Relaxed crystal structures

Na6OsO6 (R-3), relaxed in r2SCAN:
{"group": "R-3", "cell": {"a": 8.82, "c": 7.361}, "sites": [["Na", "18f", 0.0471, 0.2609, 0.6694], ["Os", "3a", 0, 0, 0], ["O", "18f", 0.0446, 0.1978, 0.1549]]}

RbLaOs2O7 (P4/mmm), relaxed in r2SCAN:
{"group": "P4/mmm", "cell": {"a": 3.873, "c": 10.731}, "sites": [["La", "1a", 0, 0, 0], ["Rb", "1b", 0, 0, 0.5], ["Os", "2h", 0.5, 0.5, 0.1975], ["O", "1c", 0.5, 0.5, 0], ["O", "2h", 0.5, 0.5, 0.3656], ["O", "4i", 0, 0.5, 0.1685]]}

K2SrOs2O7 (I4/mmm), relaxed in r2SCAN:
{"group": "I4/mmm", "cell": {"a": 3.896, "c": 21.458}, "sites": [["Sr", "2b", 0, 0, 0.5], ["K", "4e", 0, 0, 0.3086], ["Os", "4e", 0, 0, 0.0957], ["O", "2a", 0, 0, 0], ["O", "4e", 0, 0, 0.1824], ["O", "8g", 0, 0.5, 0.0891]]}

Rb2SrOs2O7 (I4/mmm), relaxed in r2SCAN:
{"group": "I4/mmm", "cell": {"a": 3.92, "c": 22.242}, "sites": [["Sr", "2b", 0, 0, 0.5], ["Rb", "4e", 0, 0, 0.3086], ["Os", "4e", 0, 0, 0.0917], ["O", "2a", 0, 0, 0], ["O", "4e", 0, 0, 0.1754], ["O", "8g", 0, 0.5, 0.0854]]}

Rb2BaOs2O7 (I4/mmm), relaxed in r2SCAN:
{"group": "I4/mmm", "cell": {"a": 3.948, "c": 22.433}, "sites": [["Ba", "2b", 0, 0, 0.5], ["Rb", "4e", 0, 0, 0.3082], ["Os", "4e", 0, 0, 0.0937], ["O", "2a", 0, 0, 0], ["O", "4e", 0, 0, 0.1765], ["O", "8g", 0, 0.5, 0.0892]]}

RbLaOsO4 (P4/nmm), relaxed in r2SCAN:
{"group": "P4/nmm", "origin": 2, "cell": {"a": 4.059, "c": 13.061}, "sites": [["Rb", "2c", 0.25, 0.25, 0.5996], ["La", "2c", 0.25, 0.25, 0.8924], ["Os", "2c", 0.25, 0.25, 0.2359], ["O", "2c", 0.25, 0.25, 0.0723], ["O", "2c", 0.25, 0.25, 0.3779], ["O", "4f", 0.75, 0.25, 0.2156]]}

CsLaOs2O7 (P4/mmm), relaxed in r2SCAN:
{"group": "P4/mmm", "cell": {"a": 3.887, "c": 10.937}, "sites": [["La", "1a", 0, 0, 0], ["Cs", "1b", 0, 0, 0.5], ["Os", "2h", 0.5, 0.5, 0.1928], ["O", "1c", 0.5, 0.5, 0], ["O", "2h", 0.5, 0.5, 0.3577], ["O", "4i", 0, 0.5, 0.1647]]}

RbSrOsO4 (P4/nmm), relaxed in r2SCAN:
{"group": "P4/nmm", "origin": 2, "cell": {"a": 3.907, "c": 13.519}, "sites": [["Rb", "2c", 0.25, 0.25, 0.5955], ["Sr", "2c", 0.25, 0.25, 0.9028], ["Os", "2c", 0.25, 0.25, 0.2372], ["O", "2c", 0.25, 0.25, 0.0838], ["O", "2c", 0.25, 0.25, 0.376], ["O", "4f", 0.75, 0.25, 0.2281]]}

RbCaOsO4 (P4/nmm), relaxed in r2SCAN:
{"group": "P4/nmm", "origin": 2, "cell": {"a": 3.884, "c": 13.158}, "sites": [["Rb", "2c", 0.25, 0.25, 0.5976], ["Ca", "2c", 0.25, 0.25, 0.906], ["Os", "2c", 0.25, 0.25, 0.2286], ["O", "2c", 0.25, 0.25, 0.074], ["O", "2c", 0.25, 0.25, 0.3716], ["O", "4f", 0.75, 0.25, 0.2177]]}

CsSrOsO4 (P4/nmm), relaxed in r2SCAN:
{"group": "P4/nmm", "origin": 2, "cell": {"a": 3.923, "c": 14.397}, "sites": [["Cs", "2c", 0.25, 0.25, 0.6012], ["Sr", "2c", 0.25, 0.25, 0.9083], ["Os", "2c", 0.25, 0.25, 0.2215], ["O", "2c", 0.25, 0.25, 0.0782], ["O", "2c", 0.25, 0.25, 0.3518], ["O", "4f", 0.75, 0.25, 0.2136]]}
